Relaxed structures: P4mm BaTiO3(100) on Fm-3m PbS(110)

3 cells of BaTiO3(100) on 2 of PbS(110), with [001] along [1-10]; the film is strained by +4.1% and −0.3% in the plane and −0.8% along its normal. The learned potential PET-MAD placed the film on the substrate, for up to three pairs of terminations. DFT then relaxed up to 6 Å on each side of the interface, with the rest of the substrate held and the rest of the film rigid, and the same atoms of each slab alone.

The strained slab of P4mm BaTiO3(100) alone (15 Ba, 45 O and 15 Ti atoms), relaxed in r2SCAN+rVV10:
75
Lattice="4.2033 0 0 0 11.8888 0 0 0 30.72" pbc="T T F"
O 0.1 2.436 6.518
O 0.1 6.399 6.518
O 0.1 10.362 6.518
O 2.091 0.409 6.586
O 2.091 4.372 6.587
O 2.091 8.335 6.586
Ti 0.334 0.334 6.662
Ti 0.334 4.297 6.662
Ti 0.334 8.26 6.662
Ba 2.354 2.358 8.425
Ba 2.354 6.321 8.425
Ba 2.354 10.284 8.425
O 0.14 0.411 8.518
O 0.14 4.374 8.518
O 0.14 8.337 8.518
Ti 0.353 0.338 10.507
O 2.155 0.388 10.492
O 0.146 2.4 10.488
Ti 0.353 4.301 10.507
O 2.155 4.351 10.492
O 0.146 6.363 10.488
Ti 0.353 8.263 10.507
O 2.155 8.314 10.492
O 0.146 10.325 10.488
Ba 2.372 2.348 12.45
Ba 2.372 6.311 12.45
Ba 2.372 10.274 12.45
O 0.146 0.411 12.452
O 0.146 4.374 12.452
O 0.146 8.337 12.452
Ti 0.347 0.322 14.42
O 2.163 0.407 14.422
O 0.152 2.409 14.423
Ti 0.347 4.285 14.42
O 2.163 4.37 14.422
O 0.152 6.372 14.423
Ti 0.347 8.248 14.42
O 2.163 8.333 14.422
O 0.152 10.335 14.423
O 0.146 0.411 16.395
Ba 2.372 2.348 16.393
O 0.146 4.374 16.395
Ba 2.372 6.311 16.393
O 0.146 8.337 16.395
Ba 2.372 10.274 16.393
Ti 0.347 0.322 18.363
O 2.163 0.407 18.365
O 0.152 2.409 18.366
Ti 0.347 4.285 18.363
O 2.163 4.37 18.365
O 0.152 6.372 18.366
Ti 0.347 8.248 18.363
O 2.163 8.333 18.365
O 0.152 10.335 18.366
O 0.141 0.407 20.318
Ba 2.376 2.355 20.308
O 0.141 4.37 20.318
Ba 2.376 6.318 20.308
O 0.141 8.333 20.318
Ba 2.376 10.28 20.308
Ti 0.339 0.371 22.338
O 2.189 0.388 22.336
O 0.163 2.382 22.31
Ti 0.339 4.334 22.338
O 2.189 4.351 22.336
O 0.163 6.345 22.31
Ti 0.339 8.297 22.338
O 2.189 8.314 22.336
O 0.163 10.308 22.31
O 0.113 0.402 24.212
Ba 2.41 2.363 24.158
O 0.113 4.364 24.212
Ba 2.41 6.326 24.158
O 0.113 8.327 24.212
Ba 2.41 10.289 24.158

The interface (15 Ba, 45 O, 22 Pb, 22 S and 15 Ti atoms), relaxed in r2SCAN+rVV10:
119
Lattice="4.2033 0 0 0 11.8888 0 0 0 56" pbc="T T F"
Pb 0.002 0.223 7.305
Pb 0.002 6.167 7.305
S 4.201 2.885 7.38
S 4.201 8.829 7.38
S 2.102 0.034 9.155
Pb 2.099 3.016 9.223
S 2.102 5.978 9.155
Pb 2.099 8.96 9.223
Pb 4.202 0.081 11.526
Pb 4.202 6.025 11.526
S 0.002 2.871 11.553
S 0.002 8.815 11.553
S 2.102 0 13.549
Pb 2.102 2.972 13.549
S 2.102 5.944 13.549
Pb 2.102 8.917 13.549
Pb 0 0 15.65
S 0 2.972 15.65
Pb 0 5.944 15.65
S 0 8.917 15.65
S 2.102 0 17.752
Pb 2.102 2.972 17.752
S 2.102 5.944 17.752
Pb 2.102 8.917 17.752
Pb 0 0 19.854
S 0 2.972 19.854
Pb 0 5.944 19.854
S 0 8.917 19.854
S 2.102 0 21.955
Pb 2.102 2.972 21.955
S 2.102 5.944 21.955
Pb 2.102 8.917 21.955
S 4.2 2.89 23.975
Pb 4.194 6.031 24.039
S 0.011 8.871 23.996
Pb 4.196 11.879 23.993
Pb 2.081 3.048 26.088
S 2.123 5.924 26.222
Pb 2.097 8.875 26.34
S 2.067 0.04 26.358
S 4.192 2.944 28.069
Pb 4.134 0.316 28.189
S 0.022 8.684 28.208
Pb 4.168 5.904 28.288
O 3.935 5.596 30.76
O 3.932 1.378 30.95
Ba 2.023 3.428 30.86
Ba 2.01 7.607 30.954
O 3.925 9.562 31.115
Ba 1.967 11.342 31.094
O 3.967 3.54 32.738
O 1.781 5.49 32.735
O 1.793 1.533 32.83
Ti 4.147 1.481 32.829
Ti 4.164 5.472 32.785
O 3.971 7.462 32.861
O 1.801 9.435 32.937
Ti 4.141 9.418 32.923
O 3.989 11.46 32.99
Ba 1.981 3.489 34.825
O 3.98 5.476 34.788
O 3.958 1.593 34.854
Ba 1.984 7.429 34.861
O 3.929 9.448 34.902
Ba 1.976 11.43 34.893
O 1.771 1.539 36.814
Ti 4.158 1.454 36.812
O 3.964 3.541 36.815
Ti 4.158 5.417 36.812
O 1.771 5.502 36.814
O 3.964 7.504 36.815
Ti 4.158 9.38 36.812
O 1.771 9.465 36.814
O 3.964 11.467 36.815
O 3.958 1.544 38.787
Ba 1.98 3.48 38.784
O 3.958 5.506 38.787
Ba 1.98 7.443 38.784
O 3.958 9.469 38.787
Ba 1.98 11.406 38.784
O 1.771 1.539 40.757
Ti 4.158 1.454 40.755
O 3.964 3.541 40.758
Ti 4.158 5.417 40.755
O 1.771 5.502 40.757
O 3.964 7.504 40.758
Ti 4.158 9.38 40.755
O 1.771 9.465 40.757
O 3.964 11.467 40.758
O 3.958 1.544 42.73
Ba 1.98 3.48 42.727
O 3.958 5.506 42.73
Ba 1.98 7.443 42.727
O 3.958 9.469 42.73
Ba 1.98 11.406 42.727
O 1.76 1.522 44.688
Ti 4.163 1.457 44.672
O 3.956 3.542 44.692
Ti 4.163 5.42 44.672
O 1.76 5.485 44.688
O 3.956 7.505 44.692
O 1.76 9.448 44.688
Ti 4.163 9.383 44.672
O 3.956 11.468 44.692
O 3.95 1.544 46.658
O 3.95 5.507 46.658
O 3.95 9.47 46.658
Ba 1.968 3.483 46.752
Ba 1.968 7.446 46.752
Ba 1.968 11.409 46.752
Ti 4.149 1.461 48.518
Ti 4.149 5.423 48.518
Ti 4.149 9.386 48.518
O 1.701 1.541 48.598
O 1.701 5.504 48.598
O 1.701 9.467 48.598
O 3.914 3.572 48.673
O 3.914 7.535 48.673
O 3.914 11.498 48.673

The strained slab of P4mm BaTiO3(100) alone (15 Ba, 45 O and 15 Ti atoms), relaxed in r2SCAN+rVV10:
75
Lattice="4.2033 0 0 0 11.8888 0 0 0 30.72" pbc="T T F"
O 3.942 1.508 6.5
O 3.942 5.471 6.5
O 3.942 9.434 6.5
Ba 2.014 3.473 6.559
Ba 2.014 7.436 6.559
Ba 2.014 11.399 6.559
O 1.801 1.498 8.383
Ti 4.152 1.483 8.377
O 3.978 3.489 8.407
Ti 4.152 5.446 8.377
O 1.801 5.461 8.383
O 3.978 7.452 8.407
O 1.801 9.423 8.383
Ti 4.152 9.409 8.377
O 3.978 11.415 8.407
O 3.96 1.514 10.395
Ba 1.982 3.465 10.413
O 3.96 5.477 10.395
Ba 1.982 7.428 10.413
O 3.96 9.44 10.395
Ba 1.982 11.39 10.413
Ti 4.161 1.43 12.353
O 1.774 1.514 12.355
O 3.967 3.517 12.355
Ti 4.161 5.392 12.353
O 1.774 5.477 12.355
O 3.967 7.48 12.355
O 1.774 9.44 12.355
Ti 4.161 9.355 12.353
O 3.967 11.443 12.355
O 3.961 1.519 14.327
Ba 1.983 3.456 14.325
O 3.961 5.482 14.327
Ba 1.983 7.419 14.325
O 3.961 9.445 14.327
Ba 1.983 11.382 14.325
Ti 4.161 1.43 16.296
O 1.774 1.514 16.297
O 3.967 3.517 16.298
Ti 4.161 5.392 16.296
O 1.774 5.477 16.297
O 3.967 7.48 16.298
O 1.774 9.44 16.297
Ti 4.161 9.355 16.296
O 3.967 11.443 16.298
O 3.961 1.519 18.27
Ba 1.983 3.456 18.268
O 3.961 5.482 18.27
Ba 1.983 7.419 18.268
O 3.961 9.445 18.27
Ba 1.983 11.382 18.268
Ti 4.166 1.433 20.213
O 1.763 1.498 20.228
O 3.959 3.518 20.232
Ti 4.166 5.396 20.213
O 1.763 5.461 20.228
O 3.959 7.481 20.232
O 1.763 9.424 20.228
Ti 4.166 9.358 20.213
O 3.959 11.443 20.232
O 3.954 1.52 22.199
O 3.954 5.483 22.199
O 3.954 9.446 22.199
Ba 1.972 3.459 22.293
Ba 1.972 7.422 22.293
Ba 1.972 11.385 22.293
Ti 4.152 1.436 24.059
O 1.704 1.517 24.138
Ti 4.152 5.399 24.059
O 1.704 5.48 24.138
O 1.704 9.443 24.138
Ti 4.152 9.362 24.059
O 3.917 3.548 24.214
O 3.917 7.511 24.214
O 3.917 11.474 24.214
